Relaxed crystal structures

HfCoP (Pnma), relaxed in PBE:
{"group": "Pnma", "cell": {"a": 6.275, "b": 3.672, "c": 7.108}, "sites": [["Hf", "4c", 0.0209, 0.25, 0.6825], ["Co", "4c", 0.1391, 0.25, 0.0619], ["P", "4c", 0.7726, 0.25, 0.1157]]}

NbFeP (Pnma), relaxed in PBE:
{"group": "Pnma", "cell": {"a": 6.144, "b": 3.592, "c": 6.949}, "sites": [["Nb", "4c", 0.0219, 0.25, 0.6765], ["Fe", "4c", 0.1414, 0.25, 0.0622], ["P", "4c", 0.778, 0.25, 0.1187]]}

TaFeP (Pnma), relaxed in PBE:
{"group": "Pnma", "cell": {"a": 6.115, "b": 3.59, "c": 6.939}, "sites": [["Ta", "4c", 0.022, 0.25, 0.6763], ["Fe", "4c", 0.1418, 0.25, 0.0632], ["P", "4c", 0.7771, 0.25, 0.1193]]}

Nb2CP (P63/mmc), relaxed in PBE:
{"group": "P6_3/mmc", "cell": {"a": 3.299, "c": 11.609}, "sites": [["Nb", "4f", "1/3", "2/3", 0.0997], ["P", "2d", "1/3", "2/3", 0.75], ["C", "2a", 0, 0, 0]]}

CaCo2P2 (I4/mmm), relaxed in PBE:
{"group": "I4/mmm", "cell": {"a": 3.852, "c": 9.594}, "sites": [["Ca", "2a", 0, 0, 0], ["Co", "4d", 0, 0.5, 0.25], ["P", "4e", 0, 0, 0.368]]}

TaMnP (Pnma), relaxed in PBE:
{"group": "Pnma", "cell": {"a": 6.068, "b": 3.66, "c": 7.016}, "sites": [["Ta", "4c", 0.0231, 0.25, 0.6776], ["Mn", "4c", 0.1508, 0.25, 0.0597], ["P", "4c", 0.7799, 0.25, 0.1228]]}

HfFeP (Pnma), relaxed in PBE:
{"group": "Pnma", "cell": {"a": 6.245, "b": 3.733, "c": 7.036}, "sites": [["Hf", "4c", 0.017, 0.25, 0.6845], ["Fe", "4c", 0.1481, 0.25, 0.062], ["P", "4c", 0.7811, 0.25, 0.1146]]}

ZrCoP (Pnma), relaxed in PBE:
{"group": "Pnma", "cell": {"a": 6.337, "b": 3.696, "c": 7.153}, "sites": [["Zr", "4c", 0.019, 0.25, 0.6832], ["Co", "4c", 0.1383, 0.25, 0.0607], ["P", "4c", 0.7751, 0.25, 0.1132]]}
